Relaxed point defects in InSe (P-6m2)

Each is one defect in a periodic cell, named by the atoms that it adds and removes. Nearby atoms may have rearranged, and its site needn't be the most stable one. Unless it was free, the lattice is the bulk crystal's, which may come from another functional.

One Se vacancy (In28Se27, charge +2), relaxed in r2SCAN+rVV10:
55
Lattice="8.0379 6.961 0 -2.0095 10.4416 0 0 0 16.8363" pbc="T T T"
In 1.985 3.809 1.229
In 7.704 6.691 1.209
In 2.324 10.19 1.236
In -0.039 6.936 1.429
In 6.064 10.358 1.405
In 3.99 13.808 1.412
In 4.023 6.875 1.48
Se 3.99 4.506 2.74
Se -0.003 4.567 2.724
Se 6.076 8.037 2.727
Se 1.995 8.076 2.73
Se 4.021 11.501 2.713
Se 5.995 15.043 2.726
Se 0.025 0.079 5.762
Se 2.013 3.535 5.763
Se 0.006 7.031 5.765
Se 4.027 7.034 5.771
Se 1.994 10.525 5.758
Se 6.034 10.511 5.766
Se 4.018 13.994 5.767
In 0.005 2.397 7.049
In 2.017 5.866 7.033
In 6.047 5.884 7.035
In 4.01 9.369 7.032
In 6.032 12.838 7.036
In 0.007 9.354 7.051
In 2.013 12.84 7.05
In 0.007 2.399 9.833
In 2.014 5.879 9.822
In 6.034 5.88 9.825
In 0.007 9.351 9.836
In 4.027 9.358 9.823
In 2.014 12.838 9.836
In 6.038 12.842 9.824
Se 0.003 0.07 11.101
Se 2.014 3.558 11.102
Se 0.009 7.027 11.104
Se 4.022 7.032 11.092
Se 2.017 10.507 11.102
Se 6.031 10.516 11.095
Se 4.028 13.996 11.094
Se -0.01 11.531 14.116
Se 6.028 14.957 14.146
Se -0.044 4.591 14.154
Se 4.057 4.594 14.167
Se 2.004 7.995 14.177
Se 5.966 8.061 14.151
Se 4.04 11.539 14.158
In 2.001 3.432 15.28
In 2.006 10.364 15.284
In 6 17.321 15.258
In 6.026 10.366 15.446
In -0.013 6.893 15.466
In 4.014 6.887 15.49
In 4.019 13.844 15.451

One Se vacancy (In28Se27, charge -2), relaxed in r2SCAN+rVV10:
55
Lattice="8.0379 6.961 0 -2.0095 10.4416 0 0 0 16.8363" pbc="T T T"
In 4.131 6.778 1.398
In -0.001 6.907 1.424
In 5.872 10.362 1.443
In 3.988 13.845 1.405
In 1.55 10.272 1.483
In -1.321 10.737 1.503
In 1.677 3.11 1.568
Se 6.238 7.981 2.55
Se 3.884 4.439 2.601
Se 3.743 11.483 2.602
Se 6.011 15.132 2.554
Se -0.233 4.663 2.738
Se 2.125 7.911 2.662
Se 0.015 0.025 5.743
Se 2.001 3.493 5.741
Se -0.008 6.992 5.746
Se 4.021 6.976 5.731
Se 1.982 10.467 5.742
Se 6.016 10.453 5.745
Se 4.011 13.937 5.732
In -0.005 2.345 7.021
In 2.004 5.834 7.004
In 6.03 5.822 6.999
In -0.005 9.306 7.037
In 4.004 9.304 7.001
In 2.006 12.791 7.021
In 6.022 12.784 7.007
In 0.005 2.345 9.811
In 2.009 5.829 9.8
In 6.034 5.828 9.792
In 0.002 9.31 9.82
In 4.014 9.308 9.789
In 2.007 12.788 9.818
In 6.028 12.779 9.8
Se 2.007 3.513 11.08
Se -0.004 6.982 11.075
Se 4.026 6.986 11.061
Se 8.032 6.981 11.079
Se 2.017 10.46 11.083
Se 6.024 10.453 11.068
Se 4.027 13.947 11.069
Se -0.04 4.67 14.138
Se 4.063 4.666 14.122
Se 4.058 11.631 14.125
Se 0.076 11.71 14.142
Se 2.053 8.12 14.183
Se 6.103 8.138 14.235
Se 6.072 15.165 14.254
In 4.07 6.953 15.445
In 4.034 13.944 15.437
In 0.04 6.966 15.463
In 2.042 10.503 15.51
In 6.02 10.487 15.474
In 2.011 3.616 15.571
In -1.858 10.563 15.572

One Se vacancy (In28Se27, charge -1, atomic moments summing to 0.6 μB), relaxed in r2SCAN+rVV10:
55
Lattice="8.0379 6.961 0 -2.0095 10.4416 0 0 0 16.8363" pbc="T T T"
In 2.009 3.46 1.415
In 0.012 6.949 1.427
In 4.032 6.932 1.431
In -2.002 10.414 1.371
In 2.016 10.414 1.421
In 6.03 10.414 1.419
In 4.028 13.908 1.431
Se 0 4.613 2.682
Se 4.017 4.605 2.696
Se 2.028 8.092 2.701
Se 6.06 8.083 2.685
Se -0.013 11.564 2.672
Se 4.02 11.575 2.688
Se 6.042 15.074 2.695
Se 5.881 10.458 5.722
Se 1.889 3.393 5.787
Se 0.075 6.931 5.775
Se 4.211 6.901 5.829
Se 1.769 10.439 5.813
Se 4.041 14.049 5.817
In -0.213 2.032 6.91
In 6.588 6.077 6.949
In 2.095 5.739 7
In -0.425 9.295 6.963
In 3.871 9.268 6.971
In 1.992 12.812 6.993
In 6.042 12.758 6.977
In -0.015 2.381 9.748
In 6.116 5.919 9.731
In 2.037 5.841 9.782
In 3.984 9.346 9.764
In -0.038 9.375 9.777
In 2.018 12.839 9.783
In 6.04 12.803 9.767
Se 0.016 7.003 11.034
Se 4.05 7.012 11.024
Se 4.041 14.007 11.018
Se 2.012 3.53 11.067
Se 2.003 10.512 11.062
Se 5.992 10.491 11.057
Se 0.017 0.095 11.155
Se 0.008 4.613 14.192
Se 4.039 4.614 14.195
Se 2.02 8.089 14.192
Se 6.022 8.095 14.187
Se 0.025 11.58 14.188
Se 4.029 11.579 14.194
Se 6.04 15.037 14.181
In -2 10.416 15.421
In 2.023 3.462 15.46
In 0.011 6.939 15.467
In 4.026 6.937 15.474
In 2.024 10.417 15.465
In 6.034 10.417 15.463
In 4.034 13.9 15.473

One interstitial In atom (In29Se28, charge +3), relaxed in r2SCAN+rVV10:
57
Lattice="8.0379 6.961 0 -2.0095 10.4416 0 0 0 16.8363" pbc="T T T"
In 1.927 3.513 1.151
In 1.997 10.337 1.177
In 4.117 13.928 1.158
In 0.003 6.945 1.393
In 3.988 7.08 1.386
In 6.133 10.396 1.399
In 5.935 17.313 1.419
Se 4.025 4.535 2.447
Se 0.084 11.643 2.506
Se 3.937 11.62 2.503
Se 0.07 4.608 2.676
Se 6.017 8.108 2.726
Se 1.977 8.162 2.688
Se 5.988 15.005 2.684
In 2.007 12.786 4.181
Se 8.006 6.949 5.719
Se -0.006 6.975 5.721
Se 3.986 7.016 5.692
Se 6.079 10.452 5.709
Se 2.003 10.588 5.949
Se 3.909 13.854 5.944
Se 2.143 3.444 5.961
In -0.028 2.269 7.045
In 5.96 5.892 7.029
In -0.09 9.263 7.048
In 4.109 9.306 7.034
In 2.024 5.932 7.063
In 6.109 12.715 7.06
In 2.018 12.778 7.537
In 0.007 2.343 9.841
In 6.018 5.818 9.83
In -0.005 9.3 9.842
In 4.016 9.296 9.835
In 2.018 5.836 9.857
In 6.028 12.772 9.855
In 2.013 12.783 10.268
Se -0.003 6.977 11.087
Se 4.035 6.978 11.096
Se 8.029 6.977 11.07
Se 6.02 10.444 11.083
Se 1.917 3.554 11.196
Se 2.004 10.347 11.189
Se 4.114 13.998 11.198
Se -0.085 4.65 14.117
Se 4.026 4.657 14.086
Se 2.014 8.022 14.108
Se -0.04 11.555 14.08
Se 4.034 11.55 14.077
Se 6.094 15.112 14.128
Se 6.04 8.093 14.209
In 1.977 3.478 15.226
In 2 10.388 15.249
In 4.051 13.91 15.237
In 0.004 6.945 15.435
In 4.011 6.934 15.414
In -1.986 10.433 15.443
In 6 10.438 15.422

One interstitial In atom (In29Se28, charge +1), relaxed in r2SCAN+rVV10:
57
Lattice="8.0379 6.961 0 -2.0095 10.4416 0 0 0 16.8363" pbc="T T T"
In 1.93 3.51 1.214
In 7.91 6.873 1.214
In 3.976 7.1 1.24
In 1.955 10.377 1.193
In 6.134 10.351 1.23
In 4.049 13.943 1.204
In -0.022 6.944 1.352
Se 3.991 4.709 2.414
Se 4.048 11.538 2.383
Se -0.096 11.561 2.422
Se -0.01 4.61 2.614
Se 1.976 8.15 2.607
Se 6.021 8.088 2.588
Se 5.985 15.051 2.601
In 2.015 12.761 4.102
Se 0.009 0.013 5.801
Se 0.007 6.974 5.802
Se 4.038 6.975 5.796
Se 6.052 10.44 5.805
Se 2.055 3.482 6.036
Se 2.024 10.453 6.031
Se 4.024 13.903 6.032
In -0.045 2.291 7.148
In 2.029 5.912 7.136
In 6.041 5.884 7.134
In -0.067 9.253 7.141
In 4.105 9.256 7.148
In 6.124 12.717 7.148
In 2.033 12.762 7.425
In -0.014 2.329 9.922
In 6.039 5.846 9.909
In 2.03 5.863 9.907
In -0.02 9.296 9.908
In 4.05 9.298 9.924
In 6.06 12.765 9.918
In 2.022 12.785 10.151
Se 0.008 0.014 11.183
Se 1.958 3.543 11.187
Se 0.013 6.981 11.165
Se 4.039 6.977 11.186
Se 2.01 10.388 11.197
Se 6.036 10.462 11.193
Se 4.092 13.976 11.2
Se 6.012 8.105 14.004
Se 4.022 4.642 14.083
Se -0.002 4.667 14.062
Se 1.969 8.072 14.062
Se -0.03 11.592 14.07
Se 4.026 11.564 14.093
Se 6.062 15.037 14.052
In 1.99 3.486 15.293
In 7.992 6.925 15.278
In 4.017 6.991 15.306
In 1.984 10.406 15.274
In 6.071 10.401 15.299
In 4.036 13.915 15.285
In -0.005 6.948 15.403

One interstitial In atom (In29Se28, charge +2, atomic moments summing to 0.7 μB), relaxed in r2SCAN+rVV10:
57
Lattice="8.0379 6.961 0 -2.0095 10.4416 0 0 0 16.8363" pbc="T T T"
In 1.933 3.514 1.198
In 1.98 10.354 1.204
In 4.067 13.937 1.197
In 7.924 6.869 1.334
In 3.978 7.089 1.329
In 6.13 10.375 1.328
In -0.013 6.94 1.387
Se 4.004 4.631 2.467
Se -0.013 11.593 2.484
Se 3.999 11.575 2.475
Se 0.029 4.604 2.663
Se 1.973 8.148 2.668
Se 6.015 8.098 2.674
Se 5.98 15.022 2.658
In 2.015 12.773 4.147
Se 4.019 6.993 5.73
Se 8.035 6.969 5.729
Se 6.064 10.452 5.734
Se 0.001 6.979 5.753
Se 2.089 3.47 5.97
Se 2.014 10.521 5.966
Se 3.974 13.889 5.959
In -0.038 2.283 7.077
In 2.03 5.921 7.084
In 6.017 5.893 7.059
In -0.079 9.27 7.08
In 4.108 9.286 7.07
In 6.11 12.72 7.087
In 2.024 12.782 7.464
In 6.041 5.832 9.845
In -0.001 2.334 9.863
In 2.024 5.848 9.862
In -0.009 9.302 9.86
In 4.041 9.302 9.857
In 6.047 12.769 9.87
In 2.019 12.785 10.194
Se 0.004 0.017 11.111
Se 0.008 6.979 11.105
Se 4.042 6.978 11.107
Se 6.034 10.451 11.119
Se 1.941 3.547 11.169
Se 2.014 10.37 11.17
Se 4.103 13.986 11.173
Se -0.04 4.648 14.11
Se 4.021 4.649 14.099
Se 1.983 8.049 14.111
Se 6.023 8.096 14.138
Se -0.037 11.567 14.105
Se 4.027 11.556 14.101
Se 6.073 15.067 14.12
In 1.992 3.481 15.276
In 1.995 10.399 15.282
In 4.032 13.908 15.277
In -0.004 6.934 15.435
In 4.004 6.959 15.379
In 6.031 10.424 15.38
In 6.012 17.375 15.387

Se in place of one In atom (In27Se29, charge +1), relaxed in r2SCAN+rVV10:
56
Lattice="8.0379 6.961 0 -2.0095 10.4416 0 0 0 16.8363" pbc="T T T"
Se -0.031 1.042 0.763
In 3.984 6.821 1.332
In 2.043 10.318 1.322
In 2.05 3.593 1.509
In 5.912 10.595 1.52
In -0.02 6.988 1.562
In 4.098 13.97 1.574
Se 6.23 8.022 2.383
Se -0.247 11.45 2.364
Se 6.075 15.182 2.637
Se 2.135 8.085 2.717
Se -0.031 4.608 2.768
Se 4.052 4.653 2.827
Se 3.827 11.594 2.782
Se 0.005 0.024 5.744
Se 0.016 6.998 5.75
Se 4.057 7.003 5.745
Se 6.024 10.441 5.741
Se 1.972 10.474 5.748
Se 2.009 3.484 5.752
Se 4.023 13.947 5.76
In -0.002 2.332 7.027
In 2.027 5.831 6.994
In 6.05 5.831 7.028
In -0.015 9.312 7.04
In 4 9.325 7.014
In 2.017 12.793 7.031
In 6.044 12.782 6.992
In 0.003 2.353 9.813
In 2.024 5.83 9.785
In 6.036 5.829 9.809
In 0.003 9.308 9.823
In 4.013 9.318 9.801
In 2.01 12.79 9.813
In 6.036 12.784 9.777
Se 0.001 0.024 11.102
Se 2.011 3.514 11.075
Se 0.005 6.969 11.059
Se 4.025 6.989 11.068
Se 2.01 10.467 11.089
Se 6.025 10.468 11.069
Se 4.035 13.94 11.063
Se 1.963 8.021 14.132
Se 4.048 4.534 14.155
Se 5.934 8.172 14.249
Se 4.038 11.579 14.187
Se 0.011 4.586 14.259
Se 0.081 11.631 14.255
Se 6.01 14.843 14.283
In 6.018 17.289 14.904
In 3.953 6.843 15.395
In 2.09 10.32 15.398
In 2.036 3.536 15.561
In 0.081 6.882 15.615
In 6.017 10.516 15.574
In 3.915 13.821 15.628

Se in place of one In atom (In27Se29, charge -1), loosely relaxed in r2SCAN+rVV10:
56
Lattice="8.0379 6.961 0 -2.0095 10.4416 0 0 0 16.8363" pbc="T T T"
Se 7.42 6.606 1.256
In 6.075 10.661 1.301
In 0.118 6.92 1.369
In 3.982 6.999 1.358
In 4.09 13.992 1.449
In 2.118 3.33 1.526
In 1.957 10.466 1.524
Se 5.989 8.3 2.444
Se 0.106 4.605 2.643
Se 4.091 4.73 2.675
Se 2.026 8.103 2.719
Se 4.059 11.61 2.653
Se 6.194 14.812 2.747
Se 0.164 11.63 2.897
Se 0.002 0.017 5.715
Se 2.016 3.518 5.743
Se 0.017 6.977 5.749
Se 6.038 10.443 5.739
Se 4.036 13.945 5.742
Se 4.042 6.981 5.76
Se 2.039 10.444 5.756
In 0.016 2.334 6.999
In 2.022 5.827 7.025
In 6.052 5.828 7.017
In 0.002 9.311 6.998
In 4.037 9.298 7.037
In 2.017 12.786 6.984
In 6.04 12.775 6.994
In 0.022 2.346 9.792
In 2.022 5.828 9.811
In 6.046 5.832 9.804
In 0.005 9.317 9.79
In 4.034 9.31 9.821
In 2.019 12.788 9.772
In 6.04 12.789 9.782
Se 0.014 0.028 11.08
Se 2.031 3.494 11.071
Se 0.002 6.99 11.063
Se 4.033 6.98 11.083
Se 2.011 10.473 11.066
Se 6.054 10.471 11.07
Se 4.028 13.938 11.055
Se 2.003 8.168 14.135
Se 0.084 4.634 14.164
Se 4.026 4.62 14.198
Se 5.989 8.154 14.179
Se 3.958 11.608 14.169
Se 6.029 15.064 14.22
Se -0.038 11.575 14.318
In 0.051 6.964 15.43
In 3.976 6.969 15.425
In 6.035 10.523 15.378
In 7.937 6.953 15.504
In 4.014 13.906 15.506
In 2.045 3.485 15.572
In 2.014 10.421 15.564

Se in place of one In atom (In27Se29, atomic moments summing to 0.6 μB), relaxed in r2SCAN+rVV10:
56
Lattice="8.0379 6.961 0 -2.0095 10.4416 0 0 0 16.8363" pbc="T T T"
Se -0.039 0.955 0.723
In 1.995 10.333 1.264
In 2.03 3.527 1.414
In 3.994 6.918 1.467
In -0.097 6.969 1.51
In 4.071 13.988 1.524
In 5.885 10.466 1.551
Se -0.27 11.421 2.302
Se -0.023 4.578 2.689
Se 1.987 8.114 2.684
Se 3.785 11.615 2.707
Se 6.032 15.128 2.679
Se 3.996 4.618 2.769
Se 5.935 8.115 2.759
Se 0.011 0.036 5.741
Se 2.008 3.495 5.748
Se 0.008 6.998 5.743
Se 4.027 6.998 5.743
Se 6.027 10.469 5.746
Se 1.979 10.482 5.751
Se 4.014 13.949 5.753
In -0.001 2.348 7.022
In 2.009 5.835 7.002
In 6.042 5.838 7.004
In -0.011 9.313 7.028
In 4.007 9.326 6.999
In 2.01 12.803 7.031
In 6.036 12.801 7.002
In 0.003 2.361 9.809
In 2.022 5.846 9.793
In 6.035 5.835 9.792
In 0.002 9.311 9.815
In 4.03 9.314 9.788
In 2.014 12.798 9.816
In 6.036 12.791 9.791
Se -0.001 0.029 11.081
Se 2.011 3.525 11.071
Se 0.005 6.981 11.072
Se 4.034 6.995 11.067
Se 2.025 10.461 11.068
Se 6.028 10.471 11.073
Se 4.035 13.955 11.067
Se 0.163 11.646 14.068
Se 4.086 4.612 14.17
Se 2.043 8.009 14.161
Se 4.104 11.605 14.182
Se 0.008 4.572 14.259
Se 6.008 8.136 14.258
Se 6.068 14.95 14.253
In -1.874 10.418 15.071
In 2.106 10.365 15.335
In 2.075 3.479 15.475
In 4.031 6.882 15.511
In 0.085 6.89 15.568
In 6.036 10.456 15.597
In 3.989 13.879 15.575

In in place of one Se atom (In29Se27, charge -3), loosely relaxed in r2SCAN+rVV10:
56
Lattice="8.0379 6.961 0 -2.0095 10.4416 0 0 0 16.8363" pbc="T T T"
In -0.006 6.948 1.344
In 4.026 6.94 1.263
In 6.068 10.426 1.331
In 4.005 13.839 1.33
In 1.761 10.528 1.544
In 2.036 3.172 1.569
In -1.787 10.596 1.599
Se 0.004 4.658 2.59
Se 4.092 4.67 2.555
Se 2.035 7.999 2.576
Se 5.933 8.123 2.585
Se 4.072 11.533 2.581
Se 5.979 14.996 2.555
In 0.031 11.56 3.508
Se 1.992 3.519 5.7
Se -0.036 7.022 5.738
Se 4.015 6.951 5.746
Se 8.024 7.019 5.684
Se 1.981 10.484 5.702
Se 5.989 10.465 5.752
Se 4.008 13.976 5.752
In -0.025 2.369 6.988
In 1.976 5.841 7.02
In -0.026 9.34 6.988
In 3.971 9.264 7.033
In 1.999 12.816 6.985
In 6.004 12.795 6.996
In 6.032 5.876 7.062
In 0.01 2.352 9.773
In 2.051 5.884 9.818
In -0.004 9.328 9.771
In 4.093 9.273 9.822
In 2.016 12.801 9.773
In 6.027 12.795 9.785
In 5.962 5.818 9.853
Se 0.001 0.032 11.05
Se 2.017 3.513 11.042
Se -0.018 7.009 11.049
Se 2.025 10.465 11.02
Se 6.082 10.492 11.085
Se 4.02 13.905 11.098
Se 4.01 7.01 11.201
Se 0.02 4.598 14.113
Se 4.014 4.569 14.128
Se 1.989 8.084 14.09
Se 6.06 8.084 14.106
Se 4.015 11.549 14.094
Se 0.003 11.564 14.231
Se 6.032 15.08 14.162
In 4.019 6.932 15.33
In 0.004 6.92 15.396
In 6.029 10.415 15.375
In 4.028 13.866 15.387
In 2.035 10.387 15.544
In 2.001 3.468 15.572
In 8.025 6.954 15.595

In in place of one Se atom (In29Se27, charge -1), relaxed in r2SCAN+rVV10:
56
Lattice="8.0379 6.961 0 -2.0095 10.4416 0 0 0 16.8363" pbc="T T T"
In -1.562 10.611 1.24
In 4.069 6.78 1.321
In -0.074 6.868 1.345
In 1.514 10.155 1.326
In 5.789 10.323 1.375
In 3.928 13.837 1.365
In 1.592 3.141 1.482
Se 3.812 4.444 2.525
Se 6.181 7.953 2.498
Se 3.64 11.455 2.516
Se 5.972 15.124 2.495
Se 2.052 7.873 2.59
Se -0.32 4.634 2.657
In 0.286 11.634 3.667
Se 0.099 0.095 5.789
Se 2.077 3.591 5.843
Se 4.101 7.03 5.762
Se 0.051 7.057 5.781
Se 6.092 10.5 5.796
Se 4.079 13.977 5.759
Se 2.132 10.48 5.913
In 6.087 5.862 7.032
In 6.09 12.836 7.049
In 0.058 2.418 7.091
In 2.073 5.942 7.079
In 0.063 9.339 7.106
In 4.162 9.293 7.137
In 2.098 12.862 7.104
In 6.086 5.886 9.829
In 6.084 12.842 9.836
In 0.057 2.412 9.871
In 2.081 5.912 9.866
In 4.116 9.345 9.906
In 0.052 9.363 9.878
In 2.072 12.858 9.882
Se 0.044 0.08 11.114
Se 2.064 3.578 11.115
Se 0.042 7.034 11.116
Se 2.076 10.514 11.109
Se 6.103 10.541 11.143
Se 4.089 14.011 11.113
Se 4.1 7.019 11.152
Se -0.087 4.582 14.123
Se 3.964 4.566 14.147
Se 1.974 8.023 14.093
Se 5.98 8.09 14.105
Se 0.006 11.627 14.061
Se 3.965 11.56 14.123
Se 5.981 15.027 14.131
In -1.996 10.449 15.328
In -0.039 6.903 15.394
In 3.996 6.901 15.381
In 1.944 10.376 15.385
In 5.947 10.401 15.418
In 3.971 13.879 15.419
In 1.919 3.477 15.511

In in place of one Se atom (In29Se27, charge +1), relaxed in r2SCAN+rVV10:
56
Lattice="8.0379 6.961 0 -2.0095 10.4416 0 0 0 16.8363" pbc="T T T"
In 6.043 17.135 1.205
In 2.011 3.355 1.35
In 3.964 6.708 1.384
In 0.018 6.809 1.426
In 2.117 10.198 1.384
In 6.056 10.323 1.35
In 4.032 13.729 1.429
Se 6.079 7.913 2.526
Se -0.014 11.385 2.526
Se 4.016 4.42 2.702
Se 0.013 4.453 2.688
Se 2.044 7.922 2.722
Se 4.054 11.397 2.704
Se 6.04 14.939 2.682
In 0.034 1.273 4.661
Se 0.049 7.104 5.794
Se 4.263 7.078 5.826
Se 1.721 10.576 5.841
Se 5.932 10.587 5.837
Se 4.026 14.063 5.773
Se 1.967 3.674 5.858
In 6.471 5.966 7.022
In -0.487 9.438 7.012
In 3.837 9.41 7.03
In 2.13 6.064 7.068
In 2.01 12.914 7.066
In 6.042 12.954 7.052
In -0.073 2.81 7.332
In 6.026 5.907 9.804
In 2.009 5.961 9.847
In -0.036 9.382 9.797
In 3.94 9.399 9.817
In 2.022 12.876 9.839
In 6.037 12.904 9.844
In -0.028 2.388 10.104
Se 2.037 3.625 11.114
Se 0.002 7.069 11.131
Se 4.032 7.084 11.097
Se 1.957 10.556 11.1
Se 5.935 10.573 11.11
Se 4.016 14.026 11.113
Se 8.019 7.011 11.198
Se 6.041 14.845 14.143
Se 0.027 4.478 14.163
Se 4.066 4.461 14.174
Se 2.017 7.938 14.181
Se 6.007 7.964 14.159
Se 0.049 11.439 14.158
Se 4.029 11.437 14.178
In 6.042 17.209 15.289
In 2.036 3.323 15.41
In 4.027 6.779 15.432
In 2.038 10.265 15.432
In 6.051 10.291 15.413
In 0.014 6.792 15.461
In 4.041 13.748 15.474

In in place of one Se atom (In29Se27, charge +3), relaxed in r2SCAN+rVV10:
56
Lattice="8.0379 6.961 0 -2.0095 10.4416 0 0 0 16.8363" pbc="T T T"
In -1.949 10.444 1.113
In 1.999 3.557 1.45
In 4.064 6.913 1.457
In 0.104 7.028 1.497
In 2.118 10.417 1.461
In 6.092 10.534 1.456
In 4.031 13.933 1.483
Se 6.2 8.09 2.64
Se -0.048 11.562 2.642
Se 6.076 15.238 2.713
Se 4.036 4.622 2.761
Se 0.025 4.702 2.776
Se 2.126 8.132 2.78
Se 4.072 11.618 2.777
In 0.052 0.144 4.587
Se 1.959 3.433 5.689
Se 4.049 6.92 5.715
Se -0.045 7.005 5.727
Se 1.921 10.445 5.716
Se 5.956 10.415 5.701
Se 3.974 13.984 5.72
In -0.069 2.393 7.027
In 1.965 5.77 6.975
In 3.959 9.251 6.999
In 1.957 12.753 7.011
In 5.971 12.773 6.99
In 5.734 5.647 7.246
In 0.102 9.206 7.15
In -0.066 2.289 9.848
In 1.954 5.786 9.774
In 3.941 9.259 9.787
In 1.95 12.762 9.797
In 5.951 12.755 9.775
In 5.953 5.791 10.035
In -0.085 9.284 9.952
Se 1.943 3.472 11.043
Se 5.955 10.429 11.03
Se -0.063 6.911 11.05
Se 3.892 6.969 11.117
Se 1.969 10.445 11.074
Se 3.958 13.854 11.116
Se 7.976 6.978 11.165
Se 0.061 4.661 14.247
Se 6.021 8.161 14.161
Se 0.117 11.641 14.159
Se 6.089 15.002 14.154
Se 4.09 4.634 14.268
Se 2.055 8.117 14.267
Se 4.079 11.605 14.268
In -1.954 10.439 15.2
In 2.058 3.483 15.491
In 0.043 6.98 15.525
In 4.086 6.968 15.499
In 6.098 10.446 15.495
In 2.056 10.452 15.5
In 4.101 13.934 15.518

In in place of one Se atom (In29Se27, charge -2, atomic moments summing to 0.6 μB), loosely relaxed in r2SCAN+rVV10:
56
Lattice="8.0379 6.961 0 -2.0095 10.4416 0 0 0 16.8363" pbc="T T T"
In 0.018 6.903 1.342
In 4.107 6.888 1.309
In 1.63 10.351 1.437
In 5.964 10.399 1.358
In -1.619 10.549 1.362
In 3.995 13.834 1.354
In 1.849 3.157 1.539
Se 3.987 4.577 2.539
Se 6.146 8.043 2.53
Se 6.017 15.049 2.519
Se -0.124 4.657 2.637
Se 2.087 7.949 2.589
Se 3.881 11.486 2.55
In 0.077 11.565 3.585
Se 0.007 0.072 5.714
Se 4.029 6.997 5.745
Se 6.014 10.489 5.747
Se 4.01 13.984 5.741
Se 2.004 3.572 5.769
Se -0.021 7.042 5.75
Se 2.037 10.483 5.797
In -0.016 2.391 7.016
In 1.999 5.906 7.041
In 6.029 5.872 7.047
In -0.015 9.349 7.027
In 2.017 12.844 7.03
In 6.011 12.821 7.003
In 4.049 9.289 7.065
In 0 2.377 9.804
In 5.985 5.833 9.842
In 2.03 5.887 9.833
In -0.012 9.342 9.809
In 4.065 9.31 9.846
In 2.016 12.828 9.817
In 6.019 12.821 9.797
Se -0.01 0.053 11.068
Se 2.009 3.538 11.068
Se -0.019 7.019 11.07
Se 2.015 10.487 11.051
Se 6.058 10.513 11.093
Se 4.023 13.945 11.115
Se 4.016 7.014 11.161
Se -0.004 4.588 14.109
Se 4.019 4.576 14.148
Se 2.01 8.055 14.097
Se 6.044 8.095 14.102
Se 0.034 11.606 14.123
Se 4.011 11.55 14.117
Se 6.037 15.033 14.134
In 0.017 6.902 15.393
In 4.039 6.925 15.37
In -1.974 10.434 15.414
In 6.021 10.417 15.4
In 4.027 13.871 15.408
In 1.985 3.473 15.544
In 2.002 10.386 15.462

In in place of one Se atom (In29Se27, atomic moments summing to 0.5 μB), relaxed in r2SCAN+rVV10:
56
Lattice="8.0379 6.961 0 -2.0095 10.4416 0 0 0 16.8363" pbc="T T T"
In 1.769 3.289 1.346
In 4.125 6.84 1.343
In 1.498 10.148 1.265
In -1.565 10.336 1.317
In -0.026 6.809 1.367
In 5.812 10.278 1.387
In 3.939 13.788 1.355
Se 3.888 4.495 2.548
Se 6.263 7.928 2.543
Se 3.612 11.412 2.513
Se -0.22 4.527 2.638
Se 2.059 7.906 2.598
Se 5.985 14.951 2.59
In 0.438 11.918 3.677
Se 0.08 0.151 5.743
Se 0.031 7.108 5.741
Se 4.072 7.083 5.705
Se 6.066 10.559 5.738
Se 4.05 14.022 5.722
Se 2.042 3.648 5.854
Se 2.055 10.555 5.863
In 6.064 5.913 6.976
In 6.07 12.884 7.011
In 0.008 2.46 7.068
In 2.051 6.031 7.056
In 0.012 9.385 7.082
In 4.127 9.356 7.055
In 2.081 12.927 7.1
In 0.021 2.453 9.849
In 6.066 5.93 9.776
In 2.05 5.954 9.842
In 4.075 9.391 9.838
In 6.06 12.885 9.804
In 0.017 9.403 9.856
In 2.047 12.896 9.872
Se 0.007 0.117 11.084
Se 2.031 3.619 11.09
Se 0.017 7.073 11.094
Se 4.08 7.068 11.095
Se 2.051 10.545 11.078
Se 6.055 10.577 11.101
Se 4.068 14.062 11.077
Se -0.045 11.503 14.037
Se 1.981 7.946 14.093
Se 5.996 8.022 14.122
Se 3.962 11.498 14.111
Se 5.998 14.95 14.136
Se -0.096 4.514 14.157
Se 3.983 4.521 14.159
In 1.941 10.307 15.339
In 1.94 3.344 15.365
In -0.026 6.848 15.413
In 4.003 6.861 15.401
In 5.923 10.328 15.425
In 3.992 13.807 15.413
In 6.01 17.308 15.386

In in place of one Se atom (In29Se27, charge +2, atomic moments summing to 0.6 μB), relaxed in r2SCAN+rVV10:
56
Lattice="8.0379 6.961 0 -2.0095 10.4416 0 0 0 16.8363" pbc="T T T"
In -1.838 10.323 1.221
In 1.815 10.355 1.24
In 1.97 3.453 1.252
In 0.029 6.86 1.436
In 4.072 6.853 1.42
In 5.939 10.308 1.412
In 4.035 13.85 1.393
Se 6.207 7.951 2.615
Se 2.046 8.092 2.634
Se 3.851 11.494 2.599
Se -0.028 4.476 2.658
Se 3.974 4.48 2.664
Se 6.061 15.052 2.661
In 0.032 11.795 3.912
Se -0.015 7.071 5.7
Se 4.022 7.052 5.653
Se 6.038 10.538 5.687
Se 4.01 13.991 5.693
Se 0.045 0.127 5.77
Se 1.999 3.575 5.833
Se 1.945 10.556 5.778
In 5.972 5.856 6.97
In 2.004 6.013 7.011
In 4.078 9.347 6.969
In 6.029 12.855 6.989
In -0.062 2.452 7.093
In -0.021 9.323 7.094
In 2.058 12.889 7.094
In 2.011 5.901 9.805
In 6.029 5.892 9.771
In 4.017 9.376 9.773
In 6.03 12.852 9.78
In -0.017 2.422 9.865
In -0.008 9.354 9.866
In 2.016 12.859 9.864
Se 4.028 7.055 11.035
Se 2.005 3.589 11.076
Se -0.003 7.017 11.081
Se 8.009 7.035 11.069
Se 2.026 10.511 11.065
Se 5.992 10.541 11.068
Se 4.042 14.027 11.059
Se -0.002 11.499 13.985
Se 5.984 8.04 14.144
Se 4.036 11.535 14.141
Se 6.056 14.936 14.143
Se -0.042 4.54 14.193
Se 4.048 4.555 14.169
Se 2.01 7.966 14.17
In 2.009 3.335 15.266
In 1.988 10.357 15.268
In 6.043 17.317 15.251
In 4.042 13.838 15.445
In 0.006 6.859 15.483
In 4.028 6.863 15.467
In 5.985 10.339 15.462
